Relaxed surfaces of CoCrB2O6 (C2/c)

Miller indices refer to the conventional cell with roughly a = 8.8 Å, b = 8.0 Å, c = 4.8 Å, beta = 110.0°. A slab's termination, or an adsorbate's site, needn't be the most stable one. Unless it was free, the lattice is the bulk crystal's, which may come from another functional.

A (201) slab (16 B, 8 Co, 8 Cr and 48 O atoms, net moment 24 μB), relaxed in r2SCAN+U:
80
Lattice="8.006 0 0 -4.003 7.8711 0 0 0 25.8681" pbc="T T F"
O 3.422 7.573 7.254
B -3.501 6.992 7.719
O -2.21 7.42 7.916
O 0.609 7.506 7.956
Cr 6.157 0.664 8.312
O 4.456 5.644 8.348
Co 3.226 0.833 8.365
O 4.726 1.982 8.685
O 1.975 2.161 8.756
B 3.447 4.963 8.996
O 2.169 5.341 9.208
O -0.653 5.355 9.279
O -0.08 1.182 9.521
B 0.912 2.145 9.531
Co 0.738 6.585 9.627
Cr -2.12 6.475 9.657
O 3.743 3.853 9.785
B 4.694 2.716 9.93
O 6.057 0.027 10.077
O -0.743 7.795 10.078
O 0.753 3.194 10.52
O 5.964 3.156 10.468
B 7.374 0.318 10.604
O 4.194 7.007 10.787
Co -0.755 4.481 10.929
Cr 2.238 4.46 10.993
O 4.247 1.829 11.098
B 3.356 0.718 11.337
O 0.742 5.705 11.368
O -2.041 5.759 11.445
O 2.055 1.108 11.848
O 7.305 1.147 11.859
B 4.654 6.152 11.928
O 3.77 5.011 12.143
Co 0.761 2.399 12.298
Cr 5.747 2.411 12.25
O -0.231 7.64 12.423
B 0.653 6.509 12.617
O -0.71 3.618 12.692
O 2.042 3.698 12.739
O 1.962 6.904 13.13
O -3.293 6.983 13.177
B 3.35 4.092 13.252
O 4.235 2.961 13.447
Cr 2.26 0.32 13.619
Co 7.245 0.331 13.571
O 0.234 5.591 13.726
B -0.65 4.449 13.941
O 0.701 1.583 14.01
O 5.952 1.622 14.021
O -1.962 4.842 14.424
B 4.65 2.012 14.532
O 3.262 4.897 14.501
O 3.759 0.901 14.772
Cr 1.765 6.141 14.876
Co 4.758 6.12 14.941
O -0.191 3.594 15.083
B 0.632 2.412 15.265
O 3.25 7.407 15.349
O -1.961 7.445 15.401
O 1.949 2.703 15.792
O 4.746 2.806 15.791
B 3.312 0.014 15.939
O 0.261 6.749 16.084
Co 3.266 4.016 16.242
Cr -1.882 4.126 16.212
B 7.094 0.585 16.339
O 0.08 1.549 16.348
O 4.657 5.246 16.59
O 1.835 5.26 16.661
B 0.556 5.638 16.874
O 6.031 0.569 17.113
O 3.28 0.749 17.184
Co 4.78 1.898 17.504
O -0.453 4.957 17.521
Cr 1.849 2.066 17.557
O 3.394 3.095 17.913
O 6.213 3.181 17.953
B -0.502 3.61 18.15
O 0.581 3.029 18.615

A (22-1) slab (16 B, 8 Co, 8 Cr and 48 O atoms, net moment 24 μB), relaxed in r2SCAN+U:
80
Lattice="6.0924 0 0 -1.9671 9.7144 0 0 0 24.9227" pbc="T T F"
O 1.076 2.69 7.164
O 4.309 2.892 7.272
O -0.513 4.875 7.698
Cr 1.336 4.376 7.826
O 1.539 6.316 7.854
O 3.939 7.113 7.866
O 2.156 9.471 8.004
B 4.443 4.06 8.144
Co -0.312 6.646 8.141
O 3.216 4.853 8.224
B 0.837 9.574 8.245
Co 4.011 8.948 8.32
O 2.459 1.207 8.384
B 1.225 2.021 8.418
B 2.914 6.303 8.491
O -0.098 8.583 8.475
Cr 4.376 1.691 8.613
O 0.136 1.14 8.893
O 1.361 3.191 9.321
O 4.713 3.358 9.43
O -0.495 6.388 9.978
O 2.788 6.595 9.96
O 4.047 8.63 10.43
Cr -0.143 8.161 10.596
O 4.346 1.184 10.711
B 1.367 3.463 10.75
O 2.01 0.349 10.854
Co 0.161 0.729 10.909
B 2.947 7.785 10.906
O 1.742 8.604 11.004
O 1.012 4.885 11.069
Co 4.548 3.011 11.232
B -0.18 5.685 11.211
O 2.702 3.405 11.278
B 3.357 0.312 11.39
O 0.372 2.564 11.403
Cr 2.877 5.32 11.527
O 4.816 4.842 11.751
O -0.057 6.9 12.105
O 3.238 7.083 12.151
O 0.055 0.403 12.776
O 3.35 0.586 12.822
O 4.569 2.644 13.176
Cr 0.416 2.165 13.4
O 2.922 4.922 13.524
B -0.064 7.174 13.537
O 0.591 4.08 13.649
B 3.473 1.801 13.716
Co 4.838 4.475 13.695
O 2.281 2.601 13.858
O -0.416 8.596 13.923
Co 3.132 6.757 14.018
B -1.621 9.415 14.021
O 1.283 7.137 14.073
B 1.926 4.023 14.177
O -1.053 6.302 14.216
Cr 1.469 9.039 14.331
O 3.372 8.57 14.497
O 3.788 1.097 14.949
O 0.505 0.89 14.967
O 4.672 4.128 15.497
O 1.932 4.295 15.606
O 3.157 6.346 16.034
Cr -1.083 5.794 16.314
B 0.379 1.183 16.436
B 2.068 5.465 16.509
O 0.834 6.279 16.543
O 1.424 8.617 16.452
Co 3.407 8.252 16.607
O 0.077 2.633 16.703
B 0.489 7.626 16.682
Co 3.605 0.84 16.786
B 4.943 3.425 16.783
O -0.83 7.729 16.923
O 5.446 0.373 17.061
O 1.754 1.17 17.073
Cr 1.957 3.11 17.101
O 3.807 2.611 17.228
O 5.076 4.594 17.655
O 2.217 4.796 17.763

A (100) slab (12 B, 6 Co, 6 Cr and 36 O atoms, net moment 18 μB), relaxed in r2SCAN+U:
60
Lattice="4.8792 0 0 0 8.006 0 0 0 26.2611" pbc="T T F"
O 2.044 0.286 7.204
O 4.483 7.72 7.204
B 3.451 0.619 7.389
B 1.011 7.387 7.389
O 3.563 1.855 7.866
O 1.123 6.152 7.866
O 1.13 3.331 7.966
O 3.569 4.675 7.966
Cr 1.87 1.894 8.923
Co 4.398 3.274 8.913
Co 1.958 4.732 8.913
Cr 4.31 6.112 8.923
O 2.757 3.274 9.935
O 0.317 4.732 9.935
O 0.331 1.968 10.035
O 2.771 6.038 10.035
O 1.757 0.211 10.107
O 4.197 7.795 10.107
B 0.392 0.646 10.601
B 2.831 7.36 10.601
B 2.761 3.345 11.424
B 0.321 4.661 11.424
O 1.385 3.775 11.85
O 3.825 4.231 11.85
O 0.405 0.694 12.107
O 2.808 2.044 12.056
O 0.368 5.962 12.056
O 2.845 7.312 12.107
Co 3.659 0.761 13.13
Cr 1.219 2.255 13.13
Cr 3.658 5.751 13.13
Co 1.22 7.245 13.13
O 2.034 0.693 14.153
O 4.509 2.044 14.206
O 2.069 5.962 14.206
O 4.474 7.313 14.153
O 1.057 3.772 14.412
O 3.496 4.234 14.412
B 4.559 3.344 14.838
B 2.119 4.662 14.838
B 2.049 0.646 15.659
B 4.488 7.36 15.659
O 0.685 0.209 16.153
O 2.107 1.967 16.225
O 4.547 6.039 16.225
O 3.125 7.798 16.153
O 4.561 3.272 16.327
O 2.121 4.734 16.327
Cr 0.566 1.891 17.333
Co 2.918 3.27 17.349
Co 0.478 4.736 17.349
Cr 3.005 6.115 17.333
O 1.304 3.33 18.292
O 3.744 4.676 18.292
O 3.756 1.85 18.393
O 1.316 6.156 18.393
B 3.87 0.618 18.876
B 1.43 7.388 18.876
O 0.398 0.286 19.064
O 2.837 7.72 19.064

A (11-1) slab (12 B, 6 Co, 6 Cr and 36 O atoms, net moment 18 μB), relaxed in r2SCAN+U:
60
Lattice="6.0924 0 0 -0.5675 6.5992 0 0 0 26.0249" pbc="T T F"
O 4.105 0.428 7.335
O 1.239 6.131 7.337
Co 5.391 6.426 7.433
B 2.754 0.481 7.577
O 1.033 3.452 7.722
O 4.279 3.663 7.921
O 2.463 1.675 8.258
O 0.153 1.368 8.719
Cr 4.369 1.96 8.682
B 1.22 2.361 8.656
Cr 1.319 4.792 8.887
O 5.516 5.281 9.112
B 4.375 4.294 9.203
O 3.161 5.03 9.604
O 1.335 3.112 9.922
O 4.681 3.175 10.097
O 1.452 6.369 10.078
Co 0.187 0.13 10.313
O 4.35 0.625 10.336
B 2.788 6.132 10.588
B 1.357 2.719 11.321
O 0.368 1.603 11.524
Co 4.54 2.067 11.581
O 2.69 2.41 11.778
O 5.555 5.635 11.854
O 2.794 5.779 11.997
O 1.001 3.826 12.256
B -0.199 4.503 12.695
O 4.806 3.485 12.847
Cr 2.868 3.989 12.879
Cr 0.426 0.403 13.146
O 4.58 0.906 13.178
B 2.925 6.488 13.33
O 2.293 0.565 13.769
O -0.068 5.212 14.028
O 0.604 1.981 14.247
O 3.264 5.355 14.171
Co 4.847 2.324 14.444
O 2.926 2.788 14.501
B 1.937 1.672 14.704
B -0.062 4.859 15.437
O 5.037 3.767 15.689
Co 3.106 4.262 15.712
O 4.705 1.216 15.928
O 1.274 4.622 15.947
O 1.959 1.28 16.103
O -0.435 5.96 16.421
B 5.012 0.097 16.821
O 3.303 5.71 16.914
Cr 1.408 6.198 17.138
Cr 5.018 2.431 17.342
O 3.141 3.023 17.305
B 2.074 2.03 17.369
O 0.831 2.717 17.766
O 5.107 0.729 18.104
O 2.261 0.941 18.303
B 0.539 3.91 18.447
Co 3.427 4.564 18.592
O 5.281 3.963 18.69
O 1.487 4.859 18.688

A (10-1) slab (20 B, 10 Co, 10 Cr and 60 O atoms, net moment 30 μB), relaxed in r2SCAN+U:
100
Lattice="8.006 0 0 0 8.6067 0 0 0 26.7008" pbc="T T F"
O 1.698 3.737 7.03
O 2.305 8.041 7.03
O 0.692 1.561 7.538
O 3.311 5.864 7.538
B 0.875 2.9 7.726
B 3.128 7.204 7.726
Cr 2.314 0.714 8.365
Cr 1.689 5.018 8.365
Co 7.315 0.539 8.492
O 3.662 1.895 8.482
Co 4.694 4.842 8.492
O 0.341 6.198 8.482
O 0.356 3.619 8.794
O 3.647 7.922 8.794
O 6.138 4.033 9.425
O 5.872 8.336 9.425
O 3.102 4.035 9.481
O 0.901 8.338 9.481
B 3.262 2.556 9.744
B 0.741 6.859 9.744
B 7.345 3.351 9.823
B 4.664 7.654 9.823
O 1.991 1.883 9.916
O 2.012 6.187 9.916
O 7.274 1.896 9.983
O 4.735 6.199 9.983
O 4.223 2.354 10.818
O 7.786 6.657 10.818
Co 0.768 0.973 10.931
Cr 5.743 1.035 10.896
Co 3.235 5.276 10.931
Cr 6.266 5.339 10.896
O 7.681 3.993 11.115
O 4.328 8.296 11.115
O 2.082 0.06 11.942
O 7.266 0.132 11.897
O 1.921 4.364 11.942
O 4.743 4.435 11.897
B 4.636 2.96 12.137
B 7.373 7.263 12.137
B 0.638 3.726 12.168
B 3.365 8.029 12.168
O 5.91 2.295 12.33
O 6.099 6.598 12.33
O 0.704 2.236 12.38
O 3.299 6.54 12.38
O 3.718 2.705 13.222
O 0.285 7.008 13.222
Cr 2.244 1.374 13.352
Co 7.208 1.374 13.353
Cr 1.759 5.677 13.352
Co 4.801 5.677 13.353
O 3.715 0.04 13.484
O 0.288 4.344 13.484
O 0.702 0.51 14.324
O 3.301 4.813 14.324
O 5.908 0.45 14.373
O 6.101 4.753 14.373
B 3.366 3.324 14.538
B 0.637 7.628 14.538
B 7.373 4.09 14.568
B 4.636 8.394 14.568
O 7.268 2.614 14.808
O 2.083 2.686 14.762
O 4.741 6.918 14.808
O 1.92 6.989 14.762
O 4.327 3.057 15.591
O 7.682 7.36 15.591
Cr 5.743 1.712 15.808
Co 0.768 1.773 15.774
Cr 6.266 6.015 15.808
Co 3.235 6.077 15.774
O 4.223 0.392 15.888
O 7.786 4.696 15.888
O 7.273 0.851 16.722
O 4.736 5.154 16.722
O 1.991 0.863 16.789
O 2.012 5.166 16.789
B 4.664 3.699 16.883
B 7.345 8.002 16.883
B 3.262 0.191 16.961
B 0.741 4.494 16.961
O 0.901 3.015 17.224
O 3.102 7.318 17.224
O 5.872 3.017 17.28
O 6.137 7.32 17.28
O 3.648 3.431 17.912
O 0.355 7.734 17.912
O 3.661 0.852 18.224
Co 7.315 2.207 18.212
O 0.342 5.155 18.224
Co 4.694 6.51 18.212
Cr 2.314 2.032 18.34
Cr 1.689 6.336 18.34
B 3.128 4.15 18.98
B 0.875 8.453 18.98
O 0.692 1.186 19.167
O 3.311 5.489 19.167
O 2.305 3.313 19.675
O 1.698 7.616 19.675
